Relaxed structures from a DFT study of the etch step (*Si)2(*SiF)CF + HF(g) → (*Si)(*SiF)CHF + *SiF (HF breaking the C-Si back bond; C in place of the reacting Si atom) on Si(100)-(2×1), with one F on each dimer atom

They can include metastable forms, forms that only their symmetry keeps from distorting, and reference structures, such as a clean host or a free molecule. Many lattices were held, and may come from another functional. Learned potentials proposed many of the starting structures, and made any amorphous part.

A slab (1 C, 9 F, 17 H and 55 Si atoms), relaxed in r2SCAN+rVV10 with the first 32 atoms held:
82
Lattice="10.8715 0 0 0 10.8715 0 0 0 25" pbc="T T F"
H 0.806 0.806 6.004
H 6.24 0.804 6
H 1.912 1.912 6.004
H 7.35 1.914 6
H 3.523 3.523 6.004
H 8.957 3.522 6
H 4.63 4.63 6.004
H 10.068 4.632 6
H 0.804 6.24 6
H 6.241 6.241 6.004
H 1.914 7.35 6
H 7.348 7.348 6.004
H 3.522 8.957 6
H 8.959 8.959 6.004
H 4.632 10.068 6
H 10.066 10.066 6.004
Si 0 0 6.927
Si 5.436 0 6.927
Si 2.718 2.718 6.927
Si 8.154 2.718 6.927
Si 0 5.436 6.927
Si 5.436 5.436 6.927
Si 2.718 8.154 6.927
Si 8.154 8.154 6.927
Si 4.077 1.359 8.286
Si 9.513 1.359 8.286
Si 1.359 4.077 8.286
Si 6.795 4.077 8.286
Si 4.077 6.795 8.286
Si 9.513 6.795 8.286
Si 1.359 9.513 8.286
Si 6.795 9.513 8.286
Si 8.139 0.015 9.645
Si 5.472 2.681 9.624
Si 10.837 2.745 9.643
Si 2.693 5.461 9.635
Si 0.009 8.145 9.642
Si 5.407 8.189 9.642
Si 8.187 5.414 9.652
Si 2.741 10.837 9.65
Si 1.33 1.341 10.903
Si 4.091 4.062 10.874
Si 6.805 6.82 10.904
Si 9.51 9.518 10.951
Si 6.803 1.352 11.071
Si 9.528 4.083 11.11
Si 1.353 6.812 11.055
Si 4.068 9.498 11.111
Si 2.719 2.698 12.17
Si 5.447 5.435 12.178
Si 0.006 0.001 12.28
Si 8.145 8.154 12.27
Si 5.436 0.017 12.478
Si 8.139 2.716 12.481
Si 0.056 5.453 12.493
Si 2.706 8.104 12.505
Si 9.609 1.352 13.747
Si 3.988 1.458 13.703
Si 1.641 4.109 13.694
Si 6.694 4.162 13.7
Si 4.046 6.523 13.709
Si 9.461 6.853 13.74
Si 6.805 9.424 13.749
Si 1.302 9.561 13.763
C 3.247 4.903 14.547
Si 4.672 3.481 14.735
Si 2.223 0.519 14.933
Si 0.602 2.316 14.922
Si 7.637 5.93 14.917
Si 5.847 7.556 14.924
Si 8.644 10.386 14.934
Si 10.347 8.669 14.953
F 2.885 5.203 15.922
F 2.532 7.741 15.909
H 2.579 6.86 16.228
F 4.813 3.344 16.321
F 2.644 0.164 16.437
F 0.194 2.72 16.419
F 8.022 5.511 16.417
F 5.483 7.944 16.435
F 8.254 10.777 16.44
F 10.647 8.287 16.48

A slab (1 C, 9 F, 17 H and 55 Si atoms), relaxed in r2SCAN+rVV10 with the first 32 atoms held:
82
Lattice="10.8715 0 0 0 10.8715 0 0 0 25" pbc="T T F"
H 0.806 0.806 6.004
H 6.24 0.804 6
H 1.912 1.912 6.004
H 7.35 1.914 6
H 3.523 3.523 6.004
H 8.958 3.522 6
H 4.63 4.63 6.004
H 10.068 4.632 6
H 0.804 6.24 6
H 6.241 6.241 6.004
H 7.348 7.348 6.004
H 1.914 7.35 6
H 3.522 8.958 6
H 8.959 8.959 6.004
H 4.632 10.068 6
H 10.066 10.066 6.004
Si 0 0 6.927
Si 5.436 0 6.927
Si 2.718 2.718 6.927
Si 8.154 2.718 6.927
Si 0 5.436 6.927
Si 5.436 5.436 6.927
Si 2.718 8.154 6.927
Si 8.154 8.154 6.927
Si 4.077 1.359 8.286
Si 9.513 1.359 8.286
Si 1.359 4.077 8.286
Si 6.795 4.077 8.286
Si 4.077 6.795 8.286
Si 9.513 6.795 8.286
Si 1.359 9.513 8.286
Si 6.795 9.513 8.286
Si 8.135 0.021 9.642
Si 5.451 2.7 9.64
Si 10.862 2.725 9.623
Si 8.141 5.433 9.608
Si 2.707 5.459 9.638
Si 0.039 8.128 9.644
Si 5.403 8.192 9.655
Si 2.745 10.833 9.682
Si 4.097 4.102 10.929
Si 6.8 6.824 10.917
Si 9.537 9.521 10.912
Si 1.374 1.385 10.95
Si 9.451 4.046 10.965
Si 6.772 1.349 11.063
Si 1.382 6.785 11.08
Si 4.063 9.463 11.166
Si 5.507 5.423 12.246
Si 8.152 8.197 12.233
Si 2.698 2.815 12.279
Si 10.749 5.439 12.301
Si 0.052 10.84 12.252
Si 8.179 2.685 12.415
Si 5.397 0.058 12.505
Si 2.766 8 12.619
Si 1.143 4.006 13.615
Si 9.56 1.242 13.679
Si 6.877 4.165 13.683
Si 9.495 6.897 13.657
Si 6.846 9.488 13.706
Si 4.001 1.565 13.768
Si 1.37 9.567 13.756
Si 4.293 6.527 13.915
F 1.708 5.135 14.644
Si 2.221 0.558 14.945
Si 0.426 2.179 14.915
Si 5.07 3.364 14.924
Si 7.761 5.984 14.91
Si 10.404 8.667 14.908
Si 8.659 10.342 14.914
Si 6.05 7.684 14.956
C 4.229 5.087 15.31
H 3.292 5.02 15.855
F 5.184 5.519 16.297
F 0.031 2.62 16.405
F 5.461 2.791 16.365
F 8.211 5.543 16.382
F 5.715 8.192 16.439
F 10.751 8.23 16.412
F 8.295 10.759 16.418
F 2.599 0.192 16.459
